Relaxed surfaces of K2Ba2Ga4Mg7F24 (Fd-3m)

Miller indices refer to the conventional cell with roughly a = 16.0 Å. A slab's termination, or an adsorbate's site, needn't be the most stable one. Unless it was free, the lattice is the bulk crystal's, which may come from another functional.

A (100) slab (8 Ba, 96 F, 16 Ga, 8 K and 28 Mg atoms), relaxed in r2SCAN with the first 76 atoms held:
156
Lattice="11.4098 0 0 0 11.4098 0 0 0 31.9359" pbc="T T F"
F 8.557 5.705 12.28
Ba 0 0 12.392
F 2.852 0 12.417
Ba 5.705 0 12.392
F 8.557 0 12.367
F 0 2.778 12.392
F 5.705 2.778 12.392
K 0 5.705 12.392
K 5.705 5.705 12.392
F 0 8.632 12.392
F 5.705 8.632 12.392
F 2.852 5.705 12.505
Ga 8.557 3.501 12.851
Ga 8.557 7.909 12.851
Mg 8.557 0 14.345
Mg 2.852 0 14.409
F 1.444 1.408 14.409
F 4.261 1.408 14.409
F 7.094 1.389 14.356
F 10.021 1.389 14.356
Mg 0.045 2.807 14.409
Mg 5.66 2.807 14.409
F 7.051 4.199 14.409
F 10.063 4.199 14.409
F 7.051 7.211 14.409
F 10.063 7.211 14.409
Mg 0.045 8.602 14.409
Mg 5.66 8.602 14.409
F 1.444 10.001 14.409
F 4.261 10.001 14.409
F 7.094 10.021 14.356
F 10.021 10.021 14.356
F 1.464 4.241 14.462
F 4.241 4.241 14.462
Mg 2.852 5.705 14.473
F 1.464 7.169 14.462
F 4.241 7.169 14.462
Ga 6.353 5.705 15.968
Ga 10.762 5.705 15.968
F 8.557 0 16.314
F 2.852 0 16.401
F 0.075 2.852 16.426
Ba 2.852 2.852 16.426
F 5.63 2.852 16.426
K 8.557 2.852 16.426
F 0.075 8.557 16.426
Ba 2.852 8.557 16.426
F 5.63 8.557 16.426
K 8.557 8.557 16.426
F 2.852 5.705 16.451
F 8.557 5.705 16.539
Ga 6.353 0 16.885
Ga 10.762 0 16.885
Mg 2.852 0 18.379
F 1.464 1.464 18.39
F 4.241 1.464 18.39
F 7.051 1.506 18.443
F 10.063 1.506 18.443
Mg 0.045 2.898 18.443
Mg 5.66 2.898 18.443
F 1.444 4.296 18.443
F 4.261 4.296 18.443
Mg 2.852 5.705 18.443
F 1.444 7.113 18.443
F 4.261 7.113 18.443
Mg 0.045 8.512 18.443
Mg 5.66 8.512 18.443
F 1.464 9.946 18.39
F 4.241 9.946 18.39
F 7.051 9.904 18.443
F 10.063 9.904 18.443
F 7.094 4.316 18.496
F 10.021 4.316 18.496
Mg 8.557 5.705 18.507
F 7.094 7.094 18.496
F 10.021 7.094 18.496
Ga 0.427 0 8.296
F 2.915 5.705 8.287
F 2.562 0 8.439
F 8.588 0 8.448
F 11.22 2.624 8.423
K 3.052 2.755 8.394
F 5.878 2.806 8.436
F 8.537 5.705 8.375
F 5.878 8.604 8.436
K 3.052 8.655 8.394
F 11.22 8.786 8.423
Ba 8.524 2.84 8.464
Ba 8.524 8.57 8.464
Ga 0.88 5.705 8.692
Ga 4.973 5.705 8.734
F 1.35 4.212 10.272
F 9.944 4.232 10.334
Mg 8.56 5.705 10.303
F 1.35 7.198 10.272
F 9.944 7.178 10.334
Mg 2.879 0 10.41
Mg 8.548 0 10.394
F 1.345 1.343 10.381
F 4.29 1.396 10.412
F 7.158 1.409 10.44
F 9.965 1.395 10.449
Mg 5.763 2.804 10.376
Mg 11.352 2.821 10.364
F 4.375 4.225 10.353
F 7.184 4.232 10.377
F 4.375 7.185 10.353
F 7.184 7.178 10.377
Mg 5.763 8.606 10.376
Mg 11.352 8.589 10.364
F 4.29 10.014 10.412
F 7.158 10 10.44
F 9.965 10.015 10.449
F 1.345 10.066 10.381
Ga 2.868 3.522 11.91
Ga 2.868 7.888 11.91
Ga 8.567 2.169 19.971
Ga 8.567 9.241 19.971
F 2.82 0 20.376
K 5.603 0 20.45
F 11.392 2.956 20.434
F 2.875 5.705 20.438
F 11.392 8.453 20.434
F 5.755 2.912 20.456
Ba 0.024 5.705 20.473
Ba 5.693 5.705 20.472
F 8.558 5.705 20.464
F 5.755 8.498 20.456
K 0.074 0 20.629
F 8.521 0 20.57
Ga 2.756 2.23 21.149
Ga 2.756 9.18 21.149
F 1.313 1.633 22.422
Mg 5.875 2.895 22.394
Mg 11.258 2.886 22.386
Mg 2.871 5.705 22.384
Mg 8.571 5.705 22.396
Mg 5.875 8.514 22.394
Mg 11.258 8.523 22.386
F 1.313 9.776 22.422
Mg 8.593 0 22.521
F 4.381 4.343 22.506
F 1.368 4.362 22.475
F 7.132 4.363 22.525
F 10.012 4.368 22.526
F 1.368 7.048 22.475
F 7.132 7.046 22.525
F 10.012 7.042 22.526
F 4.381 7.066 22.506
F 9.984 1.411 22.61
F 9.984 9.999 22.61
F 7.146 1.381 22.709
F 4.573 1.456 22.749
F 4.573 9.954 22.749
F 7.146 10.029 22.709
Ga 5.103 0 24.089

A (100) slab (8 Ba, 96 F, 16 Ga, 8 K and 28 Mg atoms), relaxed in r2SCAN:
156
Lattice="11.4098 0 0 0 11.4098 0 0 0 31.9861" pbc="T T F"
K 5.297 5.705 7.838
F 8.301 0 7.891
Ba 5.883 0 7.985
F 5.752 2.628 7.972
F 2.901 5.705 7.976
F 5.752 8.782 7.972
Ga 8.519 3.51 8.418
Ga 8.519 7.9 8.418
Mg 8.712 0 9.76
F 9.985 1.508 9.799
F 7.156 4.123 9.843
F 10.039 4.094 9.837
Mg 2.736 5.705 9.821
F 7.156 7.287 9.843
F 10.039 7.316 9.837
F 9.985 9.902 9.799
F 4.214 1.339 9.868
F 7.144 1.405 9.944
Mg 5.628 2.794 9.891
Mg 5.628 8.616 9.891
F 7.144 10.004 9.944
F 4.214 10.071 9.868
F 1.511 1.456 9.955
F 4.235 4.222 10.01
F 4.235 7.188 10.01
F 1.511 9.954 9.955
Mg 2.776 0 10.122
Mg 0.053 2.724 10.086
F 1.393 4.183 10.065
F 1.393 7.227 10.065
Mg 0.053 8.686 10.086
Ga 10.844 5.705 11.275
Ga 6.349 5.705 11.55
F 8.635 0 11.788
F 5.638 2.856 11.929
F 5.638 8.554 11.929
F 2.854 0 12.015
F 0.042 2.836 12.025
K 8.554 2.842 11.97
Ba 2.878 2.924 11.955
F 2.814 5.705 11.951
Ba 2.878 8.485 11.955
F 0.042 8.574 12.025
K 8.554 8.568 11.97
F 8.48 5.705 12.053
Ga 6.423 0 12.321
Ga 10.751 0 12.456
F 4.26 1.465 13.933
F 7.083 1.523 13.947
F 4.26 9.945 13.933
F 7.083 9.887 13.947
Mg 2.862 0 13.955
F 1.477 1.469 13.965
F 10.083 1.48 13.999
Mg 0.055 2.89 14.016
Mg 5.67 2.89 13.956
F 1.446 4.3 13.984
F 4.273 4.306 13.953
F 7.087 4.329 13.995
F 10.031 4.314 14.035
Mg 2.85 5.705 13.965
Mg 8.582 5.705 14.021
F 1.446 7.11 13.984
F 4.273 7.103 13.953
F 7.087 7.081 13.995
F 10.031 7.096 14.035
Mg 0.055 8.519 14.016
Mg 5.67 8.52 13.956
F 1.477 9.94 13.965
F 10.083 9.93 13.999
Ga 8.559 2.204 15.528
Ga 8.559 9.205 15.528
F 2.865 0 15.914
K 5.725 0 15.945
K 0.021 0 16.042
F 0.01 2.934 16.019
F 5.715 2.934 15.967
Ba 0.006 5.705 16.001
F 2.857 5.705 15.971
Ba 5.711 5.705 15.985
F 8.562 5.705 16.015
F 0.01 8.476 16.019
F 5.715 8.476 15.967
F 8.57 0 16.072
Ga 2.854 2.204 16.459
Ga 2.854 9.205 16.459
Mg 8.567 0 18.031
F 1.378 1.523 18.039
F 4.378 1.48 17.987
F 7.181 1.469 18.021
Mg 5.76 2.89 17.97
Mg 11.375 2.89 18.031
F 1.382 4.329 17.991
F 4.326 4.314 17.951
F 7.151 4.3 18.002
F 9.978 4.306 18.033
Mg 2.877 5.705 17.965
Mg 8.554 5.705 18.021
F 1.382 7.081 17.991
F 4.326 7.096 17.951
F 7.151 7.11 18.002
F 9.978 7.103 18.033
Mg 5.76 8.519 17.97
Mg 11.375 8.52 18.031
F 1.378 9.887 18.039
F 4.378 9.93 17.987
F 7.181 9.94 18.021
F 9.965 1.465 18.053
F 9.965 9.945 18.053
Ga 5.046 0 19.53
Ga 0.718 0 19.665
F 2.775 5.705 19.933
F 8.559 0 19.971
K 2.849 2.842 20.016
F 5.747 2.836 19.961
Ba 8.583 2.924 20.031
F 8.519 5.705 20.035
Ba 8.583 8.485 20.031
K 2.849 8.568 20.016
F 5.747 8.574 19.961
F 11.343 2.856 20.057
F 11.343 8.554 20.057
F 2.93 0 20.198
Ga 0.645 5.705 20.436
Ga 5.14 5.705 20.711
Mg 8.481 0 21.864
Mg 5.757 2.724 21.9
F 7.098 4.183 21.922
F 7.098 7.227 21.922
Mg 5.757 8.686 21.9
F 1.439 1.405 22.042
F 7.216 1.456 22.031
F 9.94 4.222 21.977
F 9.94 7.188 21.977
F 1.439 10.004 22.042
F 7.216 9.954 22.031
F 9.918 1.339 22.118
Mg 11.333 2.794 22.095
F 1.451 4.123 22.143
F 4.334 4.094 22.149
F 1.451 7.287 22.143
F 4.334 7.316 22.149
Mg 11.333 8.616 22.095
F 9.918 10.071 22.118
Mg 3.007 0 22.226
F 4.28 1.508 22.187
Mg 8.441 5.705 22.165
F 4.28 9.902 22.187
Ga 2.814 3.51 23.568
Ga 2.814 7.9 23.568
Ba 0.178 0 24.001
F 0.047 2.628 24.015
F 8.606 5.705 24.01
F 0.047 8.782 24.015
F 2.596 0 24.095
K 11.002 5.705 24.148

A (100) slab (8 Ba, 96 F, 16 Ga, 8 K and 28 Mg atoms), relaxed in r2SCAN with the first 66 atoms held:
156
Lattice="11.4098 0 0 0 11.4098 0 0 0 31.8483" pbc="T T F"
Ga 8.557 3.501 12.417
Ga 8.557 7.909 12.417
Mg 8.557 0 13.912
F 7.094 1.389 13.923
F 10.021 1.389 13.923
F 7.094 10.021 13.923
F 10.021 10.021 13.923
Mg 2.852 0 13.976
F 1.444 1.408 13.976
F 4.261 1.408 13.976
Mg 0.045 2.807 13.976
Mg 5.66 2.807 13.976
F 1.464 4.241 14.029
F 4.241 4.241 14.029
F 7.051 4.199 13.976
F 10.063 4.199 13.976
Mg 2.852 5.705 14.04
F 1.464 7.169 14.029
F 4.241 7.169 14.029
F 7.051 7.211 13.976
F 10.063 7.211 13.976
Mg 0.045 8.602 13.976
Mg 5.66 8.602 13.976
F 1.444 10.001 13.976
F 4.261 10.001 13.976
Ga 6.353 5.705 15.535
Ga 10.762 5.705 15.535
F 8.557 0 15.88
F 2.852 0 15.968
F 0.075 2.852 15.993
Ba 2.852 2.852 15.993
F 5.63 2.852 15.993
K 8.557 2.852 15.993
F 2.852 5.705 16.018
F 0.075 8.557 15.993
Ba 2.852 8.557 15.993
F 5.63 8.557 15.993
K 8.557 8.557 15.993
F 8.557 5.705 16.106
Ga 6.353 0 16.451
Ga 10.762 0 16.451
Mg 2.852 0 17.946
F 1.464 1.464 17.957
F 4.241 1.464 17.957
F 7.051 1.506 18.01
F 10.063 1.506 18.01
Mg 0.045 2.898 18.01
Mg 5.66 2.898 18.01
F 1.444 4.296 18.01
F 4.261 4.296 18.01
Mg 2.852 5.705 18.01
F 1.444 7.113 18.01
F 4.261 7.113 18.01
Mg 0.045 8.512 18.01
Mg 5.66 8.512 18.01
F 1.464 9.946 17.957
F 4.241 9.946 17.957
F 7.051 9.904 18.01
F 10.063 9.904 18.01
F 7.094 4.316 18.063
F 10.021 4.316 18.063
Mg 8.557 5.705 18.074
F 7.094 7.094 18.063
F 10.021 7.094 18.063
Ga 8.557 2.204 19.569
Ga 8.557 9.206 19.569
K 2.852 2.458 7.867
K 2.852 8.952 7.867
F 2.852 0 8.033
F 8.557 0 8.04
Ba 8.557 2.819 8.048
F 5.909 2.879 8.002
F 11.206 2.879 8.002
F 8.557 5.705 7.962
F 5.909 8.531 8.002
F 11.206 8.531 8.002
Ba 8.557 8.591 8.048
Ga 1.044 5.705 8.418
Ga 4.66 5.705 8.418
Mg 2.852 0 9.937
Mg 5.749 2.815 9.926
Mg 11.366 2.815 9.926
F 1.311 4.31 9.875
F 4.394 4.31 9.875
Mg 8.557 5.705 9.893
F 1.311 7.1 9.875
F 4.394 7.1 9.875
Mg 5.749 8.595 9.926
Mg 11.366 8.595 9.926
Mg 8.557 0 9.975
F 1.412 1.434 10.031
F 4.293 1.434 10.031
F 7.154 1.42 10.033
F 9.961 1.42 10.033
F 7.163 4.26 9.956
F 9.952 4.26 9.956
F 7.163 7.15 9.956
F 9.952 7.15 9.956
F 1.412 9.975 10.031
F 4.293 9.975 10.031
F 7.154 9.99 10.033
F 9.961 9.99 10.033
Ga 2.852 3.437 11.61
Ga 2.852 7.973 11.61
Ba 0.007 0 11.932
Ba 5.697 0 11.932
F 8.557 5.705 11.884
F 2.852 0 11.976
F 8.557 0 11.961
F 0.071 2.824 11.962
F 5.634 2.824 11.962
K 5.749 5.705 11.972
K 11.366 5.705 11.972
F 0.071 8.586 11.962
F 5.634 8.586 11.962
F 2.852 5.705 12.084
F 2.852 0 19.923
K 0.079 0 19.986
K 5.626 0 19.986
F 5.74 2.845 20.005
F 11.374 2.845 20.005
F 2.852 5.705 20.035
F 8.557 5.705 20.017
F 5.74 8.565 20.005
F 11.374 8.565 20.005
Ba 0.067 5.705 20.063
Ba 5.638 5.705 20.063
F 8.557 0 20.182
Ga 2.852 2.347 20.687
Ga 2.852 9.063 20.687
F 1.312 4.24 21.906
F 4.393 4.24 21.906
Mg 8.557 5.705 21.945
F 1.312 7.17 21.906
F 4.393 7.17 21.906
Mg 5.879 2.896 21.956
Mg 11.235 2.896 21.956
Mg 5.879 8.514 21.956
Mg 11.235 8.514 21.956
Mg 8.557 0 22.126
F 7.133 4.356 22.053
F 9.981 4.356 22.053
F 7.133 7.054 22.053
F 9.981 7.054 22.053
F 1.178 1.451 22.2
F 4.527 1.451 22.2
F 1.178 9.959 22.2
F 4.527 9.959 22.2
F 7.123 1.377 22.297
F 9.992 1.377 22.297
Mg 2.852 5.705 22.251
F 7.123 10.032 22.297
F 9.992 10.032 22.297
Ga 0.702 0 23.6
Ga 5.003 0 23.6
F 2.852 5.705 24.049

A (111) slab (8 Ba, 96 F, 16 Ga, 8 K and 28 Mg atoms), relaxed in r2SCAN with the first 94 atoms held:
156
Lattice="11.4098 0 0 -5.7049 9.8812 0 0 0 34.367" pbc="T T F"
F 2.852 3.314 12.544
F 1.444 5.754 12.544
F 4.261 5.754 12.544
F 7.149 0.834 12.573
F 9.966 0.834 12.573
F 1.389 0.888 12.558
F 4.316 0.888 12.558
Ba 0 3.294 12.558
Ba 5.705 3.294 12.558
F 8.557 3.273 12.573
F -1.389 5.699 12.558
F 7.094 5.699 12.558
K -2.852 8.234 12.558
F 0.075 8.234 12.558
Ba 2.852 8.234 12.558
F 5.63 8.234 12.558
Mg 8.557 1.647 13.723
Mg 2.852 1.699 13.686
Mg 0.045 6.561 13.686
Mg 5.66 6.561 13.686
F 2.852 0.092 14.822
F 1.389 2.492 14.826
F 4.316 2.492 14.826
F 0 4.897 14.826
F 5.705 4.897 14.826
F -1.347 7.365 14.822
F 1.464 7.432 14.826
F 4.241 7.432 14.826
F 7.051 7.365 14.822
F 8.557 0.02 14.873
F 7.149 2.46 14.873
F 9.966 2.46 14.873
Ga -2.852 5.689 15.152
Ga -5.057 9.507 15.152
Ga -0.648 9.507 15.152
Ga 2.852 4.941 15.681
Mg -0.045 3.268 16.015
Mg 5.75 3.268 16.015
Mg 2.852 8.286 16.015
F -0.075 1.647 17.216
K 2.852 1.647 17.216
F 5.78 1.647 17.216
Ba 8.557 1.647 17.216
F -1.464 4.052 17.216
F 1.347 4.071 17.151
F 4.358 4.071 17.151
F 7.169 4.052 17.216
K 0 6.587 17.216
K 5.705 6.587 17.216
F 2.852 6.679 17.151
F 1.464 9.123 17.216
F 4.241 9.123 17.216
F -2.852 6.495 17.281
F -4.358 9.104 17.281
F -1.347 9.104 17.281
Mg 5.75 0.026 18.417
Mg 11.365 0.026 18.417
Mg 8.557 4.888 18.417
Ga -2.852 8.234 18.751
Ga 0.648 3.668 19.28
Ga 5.057 3.668 19.28
Ga 2.852 7.486 19.28
F 1.389 0.802 19.606
F 4.316 0.802 19.606
F 7.149 0.834 19.56
F 9.966 0.834 19.56
F 2.852 3.202 19.61
F 8.557 3.273 19.56
F -1.464 5.742 19.606
F 7.169 5.742 19.606
F 1.347 5.81 19.61
F 4.358 5.81 19.61
F 0 8.277 19.606
F 5.705 8.277 19.606
Mg 2.852 1.595 20.746
Mg 8.557 1.647 20.71
Mg -0.045 6.614 20.746
Mg 5.75 6.614 20.746
Ba 0 0 21.874
Ba 5.705 0 21.874
F 8.557 0.02 21.86
F 1.389 2.406 21.874
F 4.316 2.406 21.874
F 7.149 2.46 21.86
F 9.966 2.46 21.86
Ba -2.852 4.941 21.874
F -0.075 4.941 21.874
K 2.852 4.941 21.874
F 5.78 4.941 21.874
F -4.261 7.421 21.889
F -1.444 7.421 21.889
F 1.389 7.476 21.874
F 4.316 7.476 21.874
F -2.852 9.861 21.889
K 5.89 0.107 7.982
K 11.225 0.107 7.982
K 8.557 4.727 7.982
Ba 2.852 4.941 8.02
F 8.557 0.012 8.079
F 1.451 2.498 8.087
F 4.253 2.498 8.087
F 7.142 2.464 8.079
F 9.973 2.464 8.079
F 0.037 4.948 8.087
F 5.668 4.948 8.087
F 1.438 7.375 8.087
F 4.267 7.375 8.087
Mg -0.002 3.292 9.114
Mg 5.707 3.292 9.114
Mg 2.852 8.237 9.114
Ga 8.557 1.647 9.418
Ga 2.852 1.346 9.676
Ga -0.26 6.738 9.676
Ga 5.965 6.738 9.676
F -2.852 6.352 10.078
F -4.483 9.176 10.078
F -1.222 9.176 10.078
F 1.459 4.136 10.289
F 4.246 4.136 10.289
F 2.852 6.549 10.289
F 0.018 1.728 10.359
F 5.687 1.728 10.359
F -1.347 4.092 10.359
F 7.052 4.092 10.359
F 1.487 9.002 10.359
F 4.217 9.002 10.359
Mg 5.717 0.007 11.383
Mg 11.398 0.007 11.383
Mg 2.852 4.941 11.432
Mg 8.557 4.927 11.383
Mg -0.036 3.273 22.944
Mg 5.741 3.273 22.944
Mg 2.852 8.276 22.944
Mg -2.852 8.234 23.203
F 0.053 1.661 24.078
F 5.652 1.661 24.078
F 1.449 4.13 24.065
F 4.256 4.13 24.065
F -1.387 4.156 24.078
F 7.092 4.156 24.078
F 2.852 6.561 24.065
F 1.412 9.005 24.078
F 4.293 9.005 24.078
F -2.852 6.482 24.284
F -4.37 9.111 24.284
F -1.335 9.111 24.284
Ga 2.852 2.599 24.66
Ga 0.825 6.111 24.66
Ga 4.88 6.111 24.66
Mg 5.903 0.114 25.133
Mg 11.212 0.114 25.133
Mg 8.557 4.712 25.133
F 6.821 0.644 26.639
F 10.294 0.644 26.639
F 8.557 3.652 26.639
Ga 8.557 1.647 27.65

A (110) slab (8 Ba, 96 F, 16 Ga, 8 K and 28 Mg atoms), relaxed in r2SCAN with the first 62 atoms held:
156
Lattice="11.4098 0 0 0 16.1359 0 0 0 27.2098" pbc="T T F"
Ba 0 0 12.196
Ba 5.705 0 12.196
F 8.557 0.025 12.196
Mg 2.852 1.953 12.196
Mg 8.557 2.017 12.196
F 2.852 3.921 12.196
F 8.557 4.009 12.196
Ga 0.648 4.492 12.196
Ga 5.057 4.492 12.196
Mg 8.557 5.987 12.196
F 8.557 7.955 12.196
K 0 8.068 12.196
K 5.705 8.068 12.196
F 2.852 8.181 12.196
Mg 2.852 10.149 12.196
Ga 6.353 11.644 12.196
Ga 10.762 11.644 12.196
F 2.852 12.127 12.196
F 8.557 12.215 12.196
Mg 2.852 14.119 12.196
Mg 8.557 14.183 12.196
F 2.852 16.111 12.196
F 1.389 1.964 13.585
F 4.316 1.964 13.585
F 7.149 2.017 13.605
F 9.966 2.017 13.605
F 1.444 14.119 13.605
F 4.261 14.119 13.605
F 7.094 14.172 13.585
F 10.021 14.172 13.585
F 7.169 5.998 13.66
F 9.946 5.998 13.66
F 1.347 6.051 13.702
F 4.358 6.051 13.702
F 1.464 10.138 13.66
F 4.241 10.138 13.66
F 7.051 10.085 13.702
F 10.063 10.085 13.702
Ga 2.852 7.61 14.401
Ga 8.557 8.526 14.401
F 0 0 14.974
F 5.705 0 14.974
Mg 5.75 2.017 15.004
Mg 11.365 2.017 15.004
K 2.852 4.034 15.049
F 5.78 4.034 15.049
Ba 8.557 4.034 15.049
F 11.335 4.034 15.049
F 0.075 12.102 15.049
Ba 2.852 12.102 15.049
F 5.63 12.102 15.049
K 8.557 12.102 15.049
Mg 0.045 14.119 15.004
Mg 5.66 14.119 15.004
Mg 5.75 6.051 15.094
Mg 11.365 6.051 15.094
F 0 8.068 15.124
F 5.705 8.068 15.124
Mg 0.045 10.085 15.094
Mg 5.66 10.085 15.094
Ga 2.852 0.458 15.697
Ga 8.557 15.678 15.697
Ga 2.9 0.784 7.083
Ga 8.604 15.352 7.083
F 10.115 2.008 8.044
F 4.41 14.128 8.044
F 1.54 1.947 8.112
F 4.14 2.005 8.113
F 6.991 2.102 8.056
F 1.286 14.034 8.056
F 9.845 14.131 8.113
F 7.245 14.189 8.112
F 7.449 5.836 8.208
F 1.744 10.3 8.208
F 11.282 4.557 8.84
F 5.577 11.579 8.84
Ba 8.578 3.649 8.96
Ba 2.873 12.487 8.96
F 5.659 8.009 9.143
F 11.363 8.127 9.143
Mg 0.059 1.738 9.282
Mg 5.626 2.038 9.345
K 2.801 3.84 9.251
K 8.506 12.296 9.251
Mg 11.331 14.098 9.345
Mg 5.764 14.398 9.282
F 5.584 4.127 9.432
Mg 6.014 6.04 9.376
Mg 0.31 10.096 9.376
F 11.288 12.009 9.432
Mg 11.272 6.275 9.477
Mg 5.567 9.861 9.477
F 5.701 0.111 9.664
F 11.406 16.025 9.664
Ga 2.914 7.573 9.914
Ga 8.619 8.563 9.914
F 4.326 6.188 10.526
F 10.03 9.948 10.526
F 1.364 6.149 10.671
F 7.068 9.987 10.671
F 10.046 2.031 10.84
F 9.925 6.167 10.795
F 4.22 9.969 10.795
F 4.341 14.105 10.84
F 1.357 2.041 10.863
F 4.313 2.045 10.912
F 7.109 2.073 10.868
F 1.404 14.063 10.868
F 7.062 14.095 10.863
F 10.018 14.091 10.912
F 7.062 6.142 10.974
F 1.357 9.993 10.974
F 1.433 1.821 16.318
F 4.28 1.881 16.339
F 7.138 14.315 16.318
F 9.985 14.255 16.339
F 10.032 2.203 16.52
F 9.961 6.062 16.48
F 4.282 6.159 16.506
F 9.987 9.977 16.506
F 4.256 10.074 16.48
F 4.327 13.933 16.52
F 7.075 2.129 16.561
F 1.307 6.133 16.58
F 7.012 10.003 16.58
F 1.37 14.007 16.561
F 7.056 6.016 16.703
F 1.351 10.12 16.703
Mg 8.568 2.192 17.724
Mg 2.863 13.944 17.724
K 11.305 0.04 17.803
Mg 8.646 5.999 17.842
Mg 2.941 10.137 17.842
K 5.6 16.096 17.803
F 2.959 4.207 17.946
Mg 2.789 6.148 17.863
Ba 5.631 8.056 17.87
Ba 11.336 8.08 17.87
Mg 8.494 9.988 17.863
F 8.664 11.929 17.946
F 8.516 4.081 17.994
F 2.811 12.055 17.994
F 8.432 7.946 18.075
F 2.727 8.19 18.075
Ga 4.729 3.963 18.688
Ga 10.434 12.173 18.688
F 8.854 0.774 18.812
F 3.149 15.362 18.812
F 4.387 6.032 19.09
F 10.092 10.104 19.09
F 10.043 6.068 19.202
F 1.319 6.158 19.242
F 7.023 9.978 19.242
F 4.338 10.068 19.202
Ga 0.081 4.626 19.548
Ga 5.786 11.509 19.548
